Relaxed structures from a DFT study of MoCl4 adsorbed on Si-terminated hexagonal MoSi2(10-11)

They can include metastable forms and reference structures, such as a clean host or a free molecule. Learned potentials proposed many of the starting structures, and made any amorphous part.

A slab (Cl4Mo19Si42), relaxed in rev-vdW-DF2 with the first 27 atoms held:
65
Lattice="10.3614 0 0 -1.1248 10.3002 0 0 0 22.5" pbc="T T F"
Si 4.466 0.665 6
Si 9.451 2.389 6.018
Si 7.545 4.098 6
Si 2.169 5.822 6.018
Si 0.262 7.532 6
Si 5.248 9.255 6.018
Si 1.502 1.751 6.596
Si 4.58 5.184 6.596
Si 7.659 8.617 6.596
Si 7.383 1.099 7.139
Mo 5.476 2.832 7.148
Si 0.1 4.532 7.139
Mo 8.555 6.265 7.148
Si 3.179 7.965 7.139
Mo 1.273 9.699 7.148
Mo 9.818 0.487 7.717
Mo 2.536 3.92 7.717
Mo 5.614 7.354 7.717
Si 3.408 1.566 8.296
Mo 8.417 3.292 8.287
Si 6.487 4.999 8.296
Mo 1.134 6.726 8.287
Si -0.796 8.433 8.296
Mo 4.213 10.159 8.287
Si 0.491 2.657 8.839
Si 3.57 6.09 8.839
Si 6.649 9.524 8.839
Si 1.386 0.374 9.386
Si 6.375 2.106 9.411
Si 4.466 3.799 9.376
Si 9.459 5.55 9.431
Si 7.547 7.235 9.364
Si 2.146 8.955 9.426
Si 8.773 1.471 10.057
Si 1.497 4.898 10.08
Si 4.554 8.334 10.07
Si 4.306 0.789 10.508
Si 7.376 4.261 10.543
Mo 5.409 5.976 10.492
Mo 8.505 9.415 10.453
Mo 2.328 2.542 10.578
Si 0.068 7.689 10.618
Mo 6.719 0.18 11.163
Mo 9.786 3.626 11.156
Mo 2.496 7.039 11.154
Mo 5.312 3.002 11.587
Mo 8.33 6.508 11.596
Mo 1.061 9.907 11.616
Si 0.277 1.24 11.794
Si 6.459 8.14 11.831
Si 3.493 4.675 11.914
Si 7.72 2.403 12.223
Si 3.479 9.237 12.273
Si 0.306 5.821 12.381
Si 3.517 1.527 12.714
Si 6.432 5.064 12.743
Si 4.494 6.91 12.794
Si 9.368 8.623 12.809
Si 7.631 10.292 12.817
Si 1.382 3.624 12.853
Mo 2.54 5.881 13.927
Cl 1.036 2.498 14.622
Cl 0.181 6.083 14.721
Cl 2.711 8.035 14.953
Cl 3.697 4.475 15.297

A slab (Cl4Mo19Si42), relaxed in rev-vdW-DF2 with the first 27 atoms held:
65
Lattice="10.3614 0 0 -1.1248 10.3002 0 0 0 22.5" pbc="T T F"
Si 4.466 0.665 6
Si 9.451 2.389 6.018
Si 7.545 4.098 6
Si 2.169 5.822 6.018
Si 0.262 7.532 6
Si 5.248 9.255 6.018
Si 1.502 1.751 6.596
Si 4.58 5.184 6.596
Si 7.659 8.617 6.596
Si 7.383 1.099 7.139
Mo 5.476 2.832 7.148
Si 0.1 4.532 7.139
Mo 8.555 6.265 7.148
Si 3.179 7.965 7.139
Mo 1.273 9.699 7.148
Mo 9.818 0.487 7.717
Mo 2.536 3.92 7.717
Mo 5.614 7.354 7.717
Si 3.408 1.566 8.296
Mo 8.417 3.292 8.287
Si 6.487 4.999 8.296
Mo 1.134 6.726 8.287
Si -0.796 8.433 8.296
Mo 4.213 10.159 8.287
Si 0.491 2.657 8.839
Si 3.57 6.09 8.839
Si 6.649 9.524 8.839
Si 1.386 0.37 9.417
Si 6.372 2.101 9.405
Si 4.477 3.801 9.356
Si 9.45 5.542 9.407
Si 7.548 7.234 9.369
Si 2.146 8.955 9.42
Si 4.535 8.332 10.026
Si 8.755 1.473 10.06
Si 1.474 4.902 10.066
Si 4.274 0.811 10.544
Mo 2.354 2.557 10.505
Mo 5.431 5.994 10.477
Mo 8.528 9.415 10.546
Si 7.359 4.25 10.552
Si 0.072 7.708 10.635
Mo 6.691 0.189 11.123
Mo 9.765 3.636 11.139
Mo 2.51 7.005 11.189
Mo 5.287 3.045 11.588
Mo 8.306 6.445 11.603
Si 3.44 4.694 11.746
Mo 1.14 9.938 11.7
Si 6.303 8.11 11.788
Si 0.244 1.232 11.858
Si 7.674 2.42 12.248
Si 0.354 5.796 12.216
Si 3.527 9.229 12.229
Si 8.626 0.119 12.841
Si 3.527 1.719 12.792
Si 1.273 3.252 12.789
Si 6.292 5.12 12.816
Si 4.555 6.832 12.89
Si 8.484 8.352 13.049
Cl 0.245 9.078 13.907
Mo 1.545 1.189 14.23
Cl 1.956 3.687 14.855
Cl 9.981 1.529 15.498
Cl 3.398 0.652 15.569

A slab (Cl4Mo19Si42, net moment 0.6 μB), relaxed in rev-vdW-DF2 with the first 27 atoms held:
65
Lattice="10.3614 0 0 -1.1248 10.3002 0 0 0 22.5" pbc="T T F"
Si 4.466 0.665 6
Si 9.451 2.389 6.018
Si 7.545 4.098 6
Si 2.169 5.822 6.018
Si 0.262 7.532 6
Si 5.248 9.255 6.018
Si 1.502 1.751 6.596
Si 4.58 5.184 6.596
Si 7.659 8.617 6.596
Si 7.383 1.099 7.139
Mo 5.476 2.832 7.148
Si 0.1 4.532 7.139
Mo 8.555 6.265 7.148
Si 3.179 7.965 7.139
Mo 1.273 9.699 7.148
Mo 9.818 0.487 7.717
Mo 2.536 3.92 7.717
Mo 5.614 7.354 7.717
Si 3.408 1.566 8.296
Mo 8.417 3.292 8.287
Si 6.487 4.999 8.296
Mo 1.134 6.726 8.287
Si -0.796 8.433 8.296
Mo 4.213 10.159 8.287
Si 0.491 2.657 8.839
Si 3.57 6.09 8.839
Si 6.649 9.524 8.839
Si 1.393 0.367 9.366
Si 6.347 2.107 9.436
Si 4.466 3.789 9.39
Si 9.444 5.542 9.418
Si 7.547 7.237 9.366
Si 2.175 8.973 9.423
Si 8.725 1.468 10.03
Si 1.496 4.91 10.064
Si 4.577 8.34 10.072
Mo 2.367 2.533 10.532
Mo 5.431 5.979 10.454
Mo 8.471 9.438 10.525
Si 7.348 4.276 10.581
Si 0.066 7.694 10.559
Si 4.261 0.835 10.678
Mo 6.705 0.185 11.144
Mo 9.812 3.624 11.105
Mo 2.508 7.054 11.19
Mo 8.339 6.494 11.597
Mo 1.007 9.881 11.606
Mo 5.354 3.081 11.67
Si 0.197 1.274 11.76
Si 3.384 4.678 11.779
Si 6.422 8.1 11.825
Si 7.823 2.478 12.209
Si 0.367 5.877 12.239
Si 3.421 9.226 12.272
Si 1.425 3.578 12.828
Si 6.365 5.209 12.82
Si 4.531 6.76 12.807
Si 9.406 8.52 12.844
Si 7.585 10.217 12.945
Si 2.374 1.483 13.074
Mo 6.835 1.184 13.981
Cl 4.557 2.367 13.992
Cl 4.044 9.542 14.36
Cl 7.944 3.212 14.709
Cl 7.398 0.446 16.126

A slab (Cl4Mo19Si42, net moment 0.7 μB), relaxed in rev-vdW-DF2 with the first 27 atoms held:
65
Lattice="10.3614 0 0 -1.1248 10.3002 0 0 0 22.5" pbc="T T F"
Si 4.466 0.665 6
Si 9.451 2.389 6.018
Si 7.545 4.098 6
Si 2.169 5.822 6.018
Si 0.262 7.532 6
Si 5.248 9.255 6.018
Si 1.502 1.751 6.596
Si 4.58 5.184 6.596
Si 7.659 8.617 6.596
Si 7.383 1.099 7.139
Mo 5.476 2.832 7.148
Si 0.1 4.532 7.139
Mo 8.555 6.265 7.148
Si 3.179 7.965 7.139
Mo 1.273 9.699 7.148
Mo 9.818 0.487 7.717
Mo 2.536 3.92 7.717
Mo 5.614 7.354 7.717
Si 3.408 1.566 8.296
Mo 8.417 3.292 8.287
Si 6.487 4.999 8.296
Mo 1.134 6.726 8.287
Si -0.796 8.433 8.296
Mo 4.213 10.159 8.287
Si 0.491 2.657 8.839
Si 3.57 6.09 8.839
Si 6.649 9.524 8.839
Si 1.394 0.377 9.382
Si 6.359 2.091 9.423
Si 4.472 3.788 9.396
Si 9.437 5.538 9.402
Si 7.541 7.239 9.368
Si 2.174 8.982 9.41
Si 8.745 1.472 10.029
Si 1.466 4.898 10.053
Si 4.569 8.334 10.076
Si 7.368 4.25 10.546
Mo 5.421 5.964 10.47
Si 0.06 7.694 10.542
Mo 8.513 9.427 10.483
Mo 2.372 2.558 10.577
Si 4.275 0.849 10.663
Mo 9.785 3.632 11.141
Mo 2.465 7.056 11.119
Mo 6.719 0.157 11.181
Mo 8.341 6.479 11.584
Mo 1.032 9.866 11.619
Mo 5.367 3.092 11.684
Si 0.132 1.226 11.798
Si 3.431 4.742 11.751
Si 6.436 8.076 11.895
Si 7.74 2.378 12.229
Si 0.361 5.879 12.197
Si 3.468 9.204 12.236
Si 1.278 3.484 12.845
Si 6.59 5.147 12.824
Si 4.455 6.774 12.786
Si 9.346 8.544 12.819
Si 7.626 10.269 12.891
Si 2.238 1.411 13.157
Cl 4.53 2.318 13.919
Mo 4.676 4.742 14.362
Cl 2.21 4.659 14.722
Cl 6.868 4.181 15.198
Cl 4.658 6.445 15.921

A slab (Cl4Mo19Si42, net moment 1.3 μB), relaxed in rev-vdW-DF2 with the first 27 atoms held:
65
Lattice="10.3614 0 0 -1.1248 10.3002 0 0 0 22.5" pbc="T T F"
Si 4.466 0.665 6
Si 9.451 2.389 6.018
Si 7.545 4.098 6
Si 2.169 5.822 6.018
Si 0.262 7.532 6
Si 5.248 9.255 6.018
Si 1.502 1.751 6.596
Si 4.58 5.184 6.596
Si 7.659 8.617 6.596
Si 7.383 1.099 7.139
Mo 5.476 2.832 7.148
Si 0.1 4.532 7.139
Mo 8.555 6.265 7.148
Si 3.179 7.965 7.139
Mo 1.273 9.699 7.148
Mo 9.818 0.487 7.717
Mo 2.536 3.92 7.717
Mo 5.614 7.354 7.717
Si 3.408 1.566 8.296
Mo 8.417 3.292 8.287
Si 6.487 4.999 8.296
Mo 1.134 6.726 8.287
Si -0.796 8.433 8.296
Mo 4.213 10.159 8.287
Si 0.491 2.657 8.839
Si 3.57 6.09 8.839
Si 6.649 9.524 8.839
Si 1.391 0.366 9.365
Si 6.352 2.109 9.432
Si 4.468 3.79 9.384
Si 9.44 5.522 9.406
Si 7.543 7.233 9.373
Si 2.19 8.974 9.416
Si 8.738 1.456 10.03
Si 1.504 4.905 10.053
Si 4.582 8.326 10.052
Mo 2.372 2.537 10.531
Mo 5.43 5.967 10.468
Si 0.111 7.654 10.483
Si 7.354 4.268 10.568
Mo 8.498 9.392 10.554
Si 4.243 0.84 10.653
Mo 6.671 0.205 11.14
Mo 9.812 3.639 11.109
Mo 2.523 7.05 11.201
Mo 8.344 6.473 11.61
Mo 1.034 9.866 11.601
Mo 5.349 3.071 11.704
Si 0.2 1.27 11.778
Si 3.397 4.692 11.77
Si 6.399 8.094 11.821
Si 0.387 5.846 12.226
Si 7.822 2.53 12.27
Si 3.46 9.237 12.264
Si 8.606 0.165 12.681
Si -0.686 8.334 12.698
Si 1.425 3.575 12.822
Si 6.34 5.224 12.819
Si 4.559 6.814 12.833
Si 2.317 1.459 13.08
Mo 6.557 1.318 13.975
Cl 4.459 2.48 13.995
Cl 3.96 9.635 14.476
Cl 7.329 10.066 14.824
Cl 7.391 2.94 15.418
